Relaxed structures from a DFT study of these cases:
- the reaction C4H9S* + H2 → BuSH + H* at a full inhibitor layer of butanethiol (bound by BuSH + OH* → C4H9S* + H2O; 3.1 per nm²) on amorphous Ta2O5 with 4.7 OH per nm²
- H2 adsorbed on a full inhibitor layer of butanethiol (bound by BuSH + OH* → C4H9S* + H2O; 3.1 per nm²) on amorphous Ta2O5 with 4.7 OH per nm²

They can include metastable forms and reference structures, such as a clean host or a free molecule. Learned potentials proposed many of the starting structures, and made any amorphous part.

A slab (C16H46O62S4Ta24), relaxed in r2SCAN+rVV10 with the first 49 atoms held:
152
Lattice="11.1278 0 0 -0.443 11.4116 0 0 0 32.5" pbc="T T F"
H 3.724 9.519 6
H 2.882 7.387 6.176
O 2.842 9.295 6.318
O 2.924 6.495 6.567
H 0.595 9.244 6.573
H 1.854 0.684 7.546
O 0.745 9.534 7.479
H 6.773 5.905 7.679
O 9.882 7.999 7.74
O 7.698 6.181 7.752
O 4.599 10.291 7.785
O 2.536 0.328 8.125
O 4.84 5.154 8.054
Ta 2.679 9.712 8.248
Ta 3.183 6.081 8.387
O 7.596 0.341 8.471
O 9.711 10.951 8.577
H 5.228 4.593 8.747
O 1.61 5.16 8.701
O 10.525 2.332 8.774
O 10.202 5.142 8.752
Ta 9.133 6.652 8.841
O 3.209 7.957 8.753
Ta 5.841 0.005 9.033
O 1.934 2.64 8.963
Ta 10.502 9.309 9.037
O 4.866 1.625 9.154
Ta 9.224 1.087 9.33
Ta 0.371 3.85 9.551
O 7.918 2.576 9.663
O 1.227 9.525 9.707
Ta 3.028 1.444 9.814
O 8.508 8.423 9.819
O 3.427 10.754 9.916
O -0.254 7.551 10.129
O 3.652 5.793 10.381
O 8.093 5.995 10.474
O 5.946 4.169 10.618
O 5.814 10.594 10.649
Ta 7.89 4.029 10.814
O 9.86 3.814 10.904
O 9.649 0.663 11.041
O 5.704 8.032 10.97
O 10.435 9.963 11.014
O 1.763 1.004 11.234
O 3.557 2.826 11.165
O 1.224 3.877 11.188
Ta 7.494 7.897 11.373
O 2.809 8.551 11.393
Ta 4.315 4.611 11.554
Ta 0.804 8.422 11.563
Ta 4.367 9.514 11.564
Ta -0.221 11.393 12.231
O 1.312 6.809 12.51
O 7.638 9.39 12.505
O 3.784 11.162 12.533
O -0.045 2.026 12.584
O 7.993 3.496 12.586
Ta 1.946 2.72 12.704
O 10.216 8.05 12.705
O 1.006 9.972 12.72
O 2.901 4.611 12.938
O 5.35 5.544 12.871
Ta 9.995 3.565 13.009
O 9.94 5.396 13.021
O 7.692 6.797 12.996
O 4.833 8.942 13.304
O 3.58 2.282 13.649
O 9.675 10.99 13.62
O 1.639 0.859 13.774
O 0.78 3.929 13.847
Ta 3.495 0.387 14.087
Ta 1.695 5.79 14.1
Ta 9.615 7.019 14.094
Ta 8.114 10.189 14.217
O 7.423 0.291 14.309
Ta 6.482 5.908 14.311
O 2.956 7.183 14.6
O 9.365 3.131 14.792
O 0.107 6.603 14.944
O 8.638 8.466 14.951
O 3.028 10.074 15.049
Ta 4.128 8.541 15.067
O 6.283 4.219 15.184
O 8.31 5.668 15.177
O 5.627 7.158 15.293
O 4.911 0.83 15.38
O 6.104 9.717 15.512
H 1.83 2.677 15.682
Ta 7.991 3.78 15.904
Ta 6.589 0.431 16.097
S 2.598 4.91 16.213
H 6.391 9.171 16.259
H 10.717 9.142 16.477
O 7.299 2.141 16.558
C 1.861 3.279 16.59
S 8.661 11.055 16.574
H 0.824 3.433 16.903
H 2.275 0.533 16.986
H 4.835 6.275 17.346
H 8.335 8.772 17.311
H 3.703 2.504 17.379
S 3.942 8.504 17.529
C 10.44 9.204 17.533
C 8.969 9.601 17.635
C 2.646 2.55 17.666
H 10.169 7.079 17.741
O 5.61 11.164 17.771
C 2.112 1.138 17.89
H 1.024 1.178 18.023
S 8.526 4.67 18.022
H 0.675 7.635 18.022
H -0.069 10.001 17.961
H 5.114 10.335 17.96
C 4.843 7.02 18.138
C 10.753 7.875 18.215
H 9.637 1.936 18.342
H 5.88 7.304 18.338
H 2.6 3.116 18.603
H 1.022 5.14 18.655
H 8.687 9.884 18.65
H 4.878 4.457 18.945
H 3.847 0.419 18.965
H 7.328 2.797 18.969
C 2.762 0.453 19.083
C 8.25 3.313 19.236
H 3.136 6.229 19.152
H 1.966 10.838 19.205
C 9.419 2.352 19.332
H 0.689 4.863 19.261
C 4.186 6.44 19.377
H 10.29 11.352 19.602
H 10.316 2.893 19.651
C 10.49 7.881 19.715
C 4.886 5.149 19.796
H 8.295 0.613 19.893
H 9.434 8.046 19.943
H 2.543 0.998 20.006
H 5.941 5.361 20.008
H 8.088 3.828 20.186
H 10.775 6.929 20.166
H 4.2 7.165 20.198
H -0.063 8.67 20.209
C 9.119 1.21 20.299
C 10.339 0.332 20.542
H 3.183 4.263 20.797
H 0.014 0.9 21.017
C 4.231 4.492 21.002
H 9.66 10.894 21.185
H 8.764 1.618 21.252
H 4.73 3.559 21.271
H 4.259 5.151 21.874

A slab (C16H46O62S4Ta24), relaxed in r2SCAN+rVV10 with the first 49 atoms held:
152
Lattice="11.1278 0 0 -0.443 11.4116 0 0 0 32.5" pbc="T T F"
H 3.724 9.519 6
H 2.882 7.387 6.176
O 2.842 9.295 6.318
O 2.924 6.495 6.567
H 0.595 9.244 6.573
H 1.854 0.684 7.546
O 0.745 9.534 7.479
H 6.773 5.905 7.679
O 9.882 7.999 7.74
O 7.698 6.181 7.752
O 4.599 10.291 7.785
O 2.536 0.328 8.125
O 4.84 5.154 8.054
Ta 2.679 9.712 8.248
Ta 3.183 6.081 8.387
O 7.596 0.341 8.471
O 9.711 10.951 8.577
H 5.228 4.593 8.747
O 1.61 5.16 8.701
O 10.525 2.332 8.774
O 10.202 5.142 8.752
Ta 9.133 6.652 8.841
O 3.209 7.957 8.753
Ta 5.841 0.005 9.033
O 1.934 2.64 8.963
Ta 10.502 9.309 9.037
O 4.866 1.625 9.154
Ta 9.224 1.087 9.33
Ta 0.371 3.85 9.551
O 7.918 2.576 9.663
O 1.227 9.525 9.707
Ta 3.028 1.444 9.814
O 8.508 8.423 9.819
O 3.427 10.754 9.916
O -0.254 7.551 10.129
O 3.652 5.793 10.381
O 8.093 5.995 10.474
O 5.946 4.169 10.618
O 5.814 10.594 10.649
Ta 7.89 4.029 10.814
O 9.86 3.814 10.904
O 9.649 0.663 11.041
O 5.704 8.032 10.97
O 10.435 9.963 11.014
O 1.763 1.004 11.234
O 3.557 2.826 11.165
O 1.224 3.877 11.188
Ta 7.494 7.897 11.373
O 2.809 8.551 11.393
Ta 4.315 4.611 11.554
Ta 0.804 8.421 11.563
Ta 4.367 9.514 11.564
Ta -0.222 11.391 12.236
O 1.312 6.814 12.516
O 7.636 9.389 12.514
O 3.793 11.163 12.536
O -0.042 2.022 12.586
O 7.996 3.503 12.587
Ta 1.95 2.719 12.704
O 10.218 8.058 12.709
O 1.014 9.978 12.711
O 2.903 4.614 12.937
O 5.355 5.541 12.87
Ta 10.004 3.569 13.001
O 9.948 5.401 13.014
O 7.698 6.796 12.992
O 4.835 8.93 13.298
O 3.587 2.29 13.648
O 9.679 10.985 13.638
O 1.651 0.862 13.777
O 0.782 3.93 13.839
Ta 3.51 0.396 14.089
Ta 1.702 5.791 14.105
Ta 9.624 7.019 14.094
Ta 8.117 10.172 14.225
O 7.453 0.298 14.316
Ta 6.493 5.903 14.306
O 2.966 7.179 14.606
O 9.373 3.123 14.782
O 0.109 6.597 14.95
O 8.636 8.451 14.963
Ta 4.146 8.536 15.068
O 3.068 10.082 15.05
O 6.295 4.217 15.186
O 8.322 5.661 15.163
O 5.646 7.157 15.29
O 4.929 0.847 15.373
H 0.661 9.584 15.375
O 6.105 9.723 15.493
H 0.095 10.019 15.585
H 1.687 2.712 15.689
Ta 8.009 3.779 15.896
Ta 6.609 0.446 16.092
S 2.576 4.899 16.218
H 6.387 9.177 16.242
O 7.316 2.15 16.573
C 1.771 3.301 16.601
S 8.626 10.991 16.63
H 2.134 0.554 16.855
H 0.752 3.505 16.943
H 10.236 8.418 17.066
H 4.833 6.247 17.32
H 3.604 2.472 17.361
S 3.972 8.488 17.53
H 7.887 8.832 17.469
C 2.546 2.518 17.647
C 1.999 1.101 17.799
C 8.6 9.591 17.809
O 5.621 11.167 17.761
H 0.914 1.141 17.956
S 8.596 4.689 17.99
C 9.972 8.957 17.979
H 5.145 10.327 17.951
C 4.824 6.972 18.131
H 10.731 9.737 18.099
H 0.367 6.654 18.322
H 9.647 1.925 18.353
H 5.858 7.233 18.373
H 2.505 3.039 18.61
H 3.75 0.294 18.78
H 8.23 10.003 18.751
C 2.669 0.334 18.929
H 4.793 4.387 18.898
H 7.385 2.858 18.996
H 1.862 10.718 18.992
H 3.074 6.173 19.06
H 9.192 7.29 19.093
C 8.32 3.364 19.236
C 0.214 7.249 19.227
C 10.02 8.003 19.167
C 9.473 2.384 19.332
C 4.115 6.374 19.331
H 1.058 7.94 19.305
H 10.39 2.921 19.599
H 10.235 11.315 19.62
C 4.79 5.072 19.754
H 2.483 0.82 19.89
H 8.31 0.718 20.02
H 5.842 5.267 19.995
H 0.252 6.574 20.085
H 9.863 8.57 20.092
H 8.183 3.9 20.178
H 4.102 7.085 20.165
C 9.182 1.291 20.355
C 10.373 0.365 20.562
H 3.048 4.214 20.714
H 0.106 0.917 20.946
C 4.098 4.414 20.94
H 4.569 3.465 21.205
H 8.901 1.748 21.31
H 9.701 10.979 21.27
H 4.127 5.061 21.821

A slab (C16H44O62S4Ta24), relaxed in r2SCAN+rVV10 with the first 49 atoms held:
150
Lattice="11.1278 0 0 -0.443 11.4116 0 0 0 32.5" pbc="T T F"
H 3.724 9.519 6
H 2.882 7.387 6.176
O 2.842 9.295 6.318
O 2.924 6.495 6.567
H 0.595 9.244 6.573
H 1.854 0.684 7.546
O 0.745 9.534 7.479
H 6.773 5.905 7.679
O 9.882 7.999 7.74
O 7.698 6.181 7.752
O 4.599 10.291 7.785
O 2.536 0.328 8.125
O 4.84 5.154 8.054
Ta 2.679 9.712 8.248
Ta 3.183 6.081 8.387
O 7.596 0.341 8.471
O 9.711 10.951 8.577
H 5.228 4.593 8.747
O 1.61 5.16 8.701
O 10.525 2.332 8.774
O 10.202 5.142 8.752
Ta 9.133 6.652 8.841
O 3.209 7.957 8.753
Ta 5.841 0.005 9.033
O 1.934 2.64 8.963
Ta 10.502 9.309 9.037
O 4.866 1.625 9.154
Ta 9.224 1.087 9.33
Ta 0.371 3.85 9.551
O 7.918 2.576 9.663
O 1.227 9.525 9.707
Ta 3.028 1.444 9.814
O 8.508 8.423 9.819
O 3.427 10.754 9.916
O -0.254 7.551 10.129
O 3.652 5.793 10.381
O 8.093 5.995 10.474
O 5.946 4.169 10.618
O 5.814 10.594 10.649
Ta 7.89 4.029 10.814
O 9.86 3.814 10.904
O 9.649 0.663 11.041
O 5.704 8.032 10.97
O 10.435 9.963 11.014
O 1.763 1.004 11.234
O 3.557 2.826 11.165
O 1.224 3.877 11.188
Ta 7.494 7.897 11.373
O 2.809 8.551 11.393
Ta 4.314 4.611 11.554
Ta 0.804 8.421 11.564
Ta 4.367 9.515 11.564
Ta -0.222 11.391 12.235
O 1.312 6.813 12.515
O 7.637 9.389 12.51
O 3.785 11.161 12.536
O -0.043 2.024 12.584
O 7.994 3.503 12.588
Ta 1.949 2.718 12.705
O 10.216 8.054 12.705
O 1.008 9.974 12.719
O 2.904 4.612 12.939
O 5.355 5.543 12.868
Ta 10 3.567 13.003
O 9.948 5.398 13.019
O 7.7 6.796 12.992
O 4.833 8.939 13.301
O 9.679 10.985 13.63
O 3.58 2.282 13.653
O 1.641 0.861 13.778
O 0.781 3.93 13.841
Ta 3.498 0.386 14.092
Ta 1.698 5.789 14.103
Ta 9.621 7.02 14.094
Ta 8.116 10.18 14.221
O 7.439 0.297 14.301
Ta 6.491 5.905 14.304
O 2.969 7.174 14.603
O 9.369 3.124 14.784
O 0.109 6.606 14.948
O 8.643 8.461 14.961
Ta 4.136 8.538 15.066
O 3.038 10.072 15.055
O 6.29 4.222 15.188
O 8.32 5.665 15.169
O 5.644 7.163 15.28
O 4.918 0.831 15.376
O 6.118 9.725 15.494
H 1.584 2.747 15.727
Ta 8.004 3.781 15.897
Ta 6.606 0.442 16.085
S 2.57 4.905 16.218
H 6.391 9.175 16.243
O 7.302 2.151 16.561
C 1.744 3.327 16.636
S 8.651 11.042 16.59
H 2.033 0.563 16.882
H 10.437 8.66 16.877
H 0.755 3.56 17.043
H 3.595 2.439 17.275
H 4.862 6.24 17.3
H 8.051 8.84 17.406
S 4.001 8.479 17.529
C 2.561 2.518 17.631
C 8.729 9.63 17.744
C 1.979 1.121 17.828
C 10.141 9.073 17.846
O 5.641 11.162 17.76
S 8.584 4.665 18.005
H 0.641 6.803 17.952
H 5.173 10.319 17.954
H 0.909 1.2 18.055
C 4.869 6.964 18.111
H -0.282 9.884 18.06
H 5.907 7.227 18.333
H 9.65 1.908 18.37
H 2.601 3.044 18.592
H 3.763 0.27 18.708
H 8.373 9.997 18.709
H 9.436 7.263 18.76
C 2.695 0.344 18.923
H 4.879 4.381 18.879
C 0.453 7.287 18.914
C 10.235 7.995 18.92
H 7.37 2.819 18.979
H 1.863 10.74 19.022
H 3.143 6.151 19.071
H 1.272 7.99 19.086
C 8.296 3.331 19.239
C 9.456 2.361 19.349
C 4.186 6.361 19.324
H 10.364 2.905 19.632
C 4.881 5.066 19.736
H 0.501 6.519 19.69
H 10.243 11.305 19.652
H 2.583 0.844 19.888
H 10.048 8.449 19.901
H 8.302 0.678 20.01
H 5.933 5.272 19.961
H 8.139 3.862 20.181
H 4.181 7.072 20.158
C 9.16 1.26 20.363
C 10.358 0.348 20.589
H 3.163 4.186 20.72
C 4.214 4.399 20.931
H 0.078 0.908 20.991
H 4.699 3.456 21.187
H 8.856 1.711 21.315
H 9.682 10.956 21.289
H 4.247 5.045 21.812

A slab (C12H36O62S3Ta24), relaxed in r2SCAN+rVV10 with the first 49 atoms held:
137
Lattice="11.1278 0 0 -0.443 11.4116 0 0 0 32.5" pbc="T T F"
H 3.724 9.519 6
H 2.882 7.387 6.176
O 2.842 9.295 6.318
O 2.924 6.495 6.567
H 0.595 9.244 6.573
H 1.854 0.684 7.546
O 0.745 9.534 7.479
H 6.773 5.905 7.679
O 9.882 7.999 7.74
O 7.698 6.181 7.752
O 4.599 10.291 7.785
O 2.536 0.328 8.125
O 4.84 5.154 8.054
Ta 2.679 9.712 8.248
Ta 3.183 6.081 8.387
O 7.596 0.341 8.471
O 9.711 10.951 8.577
H 5.228 4.593 8.747
O 1.61 5.16 8.701
O 10.525 2.332 8.774
O 10.202 5.142 8.752
Ta 9.133 6.652 8.841
O 3.209 7.957 8.753
Ta 5.841 0.005 9.033
O 1.934 2.64 8.963
Ta 10.502 9.309 9.037
O 4.866 1.625 9.154
Ta 9.224 1.087 9.33
Ta 0.371 3.85 9.551
O 7.918 2.576 9.663
O 1.227 9.525 9.707
Ta 3.028 1.444 9.814
O 8.508 8.423 9.819
O 3.427 10.754 9.916
O -0.254 7.551 10.129
O 3.652 5.793 10.381
O 8.093 5.995 10.474
O 5.946 4.169 10.618
O 5.814 10.594 10.649
Ta 7.89 4.029 10.814
O 9.86 3.814 10.904
O 9.649 0.663 11.041
O 5.704 8.032 10.97
O 10.435 9.963 11.014
O 1.763 1.004 11.234
O 3.557 2.826 11.165
O 1.224 3.877 11.188
Ta 7.494 7.897 11.373
O 2.809 8.551 11.393
Ta 4.314 4.611 11.556
Ta 0.805 8.421 11.563
Ta 4.367 9.515 11.564
Ta -0.221 11.389 12.236
O 1.312 6.809 12.506
O 7.638 9.388 12.51
O 3.79 11.165 12.532
O -0.04 2.021 12.578
O 8.002 3.505 12.589
Ta 1.953 2.715 12.704
O 10.22 8.055 12.71
O 1.008 9.974 12.719
O 2.899 4.613 12.932
O 5.355 5.534 12.878
Ta 10.018 3.574 12.983
O 9.95 5.405 13.01
O 7.694 6.795 12.997
O 4.832 8.939 13.3
O 3.585 2.289 13.647
O 9.681 10.991 13.638
O 1.647 0.865 13.773
O 0.781 3.927 13.843
Ta 3.507 0.391 14.088
Ta 1.702 5.793 14.1
Ta 9.619 7.02 14.095
Ta 8.115 10.188 14.223
O 7.44 0.298 14.312
Ta 6.484 5.91 14.317
O 2.96 7.186 14.591
O 9.383 3.109 14.772
O 0.109 6.597 14.949
O 8.638 8.457 14.952
O 3.028 10.078 15.045
Ta 4.129 8.548 15.067
O 6.28 4.234 15.219
O 8.318 5.652 15.172
O 5.631 7.163 15.295
O 4.922 0.84 15.364
O 6.086 9.725 15.498
H 1.844 2.676 15.684
Ta 8.008 3.753 15.85
Ta 6.599 0.443 16.104
S 2.627 4.906 16.19
H 6.365 9.184 16.251
O 7.31 2.148 16.569
C 1.866 3.29 16.584
S 8.609 10.993 16.624
H 0.827 3.462 16.877
H 10.487 8.872 16.864
H 2.298 0.555 16.973
H 7.962 8.754 17.266
H 3.691 2.533 17.43
H 8.522 4.332 17.434
H 4.846 6.284 17.359
S 3.927 8.506 17.521
C 2.625 2.566 17.683
H 0.757 6.879 17.694
C 8.614 9.518 17.701
C 10.015 8.942 17.849
O 5.584 11.165 17.756
C 2.105 1.144 17.881
H 9.377 6.894 17.868
H 5.085 10.338 17.944
H 1.015 1.161 17.993
C 4.804 7.02 18.16
H 5.824 7.314 18.422
H 10.633 9.626 18.44
C 9.986 7.56 18.492
H 2.543 3.127 18.62
C 0.253 6.973 18.658
H 8.196 9.825 18.662
H 3.834 0.456 18.989
H 4.805 4.443 18.986
C 2.745 0.454 19.077
H 0.215 5.979 19.111
H 3.051 6.201 19.064
H 1.978 10.827 19.163
H 0.873 7.609 19.294
C 4.081 6.428 19.355
H 9.481 7.617 19.463
C 4.768 5.148 19.824
H 2.486 0.97 20.005
H 5.808 5.364 20.092
H 4.033 7.155 20.172
H 3.012 4.284 20.754
C 4.052 4.508 21.005
H 4.531 3.575 21.306
H 4.044 5.176 21.869
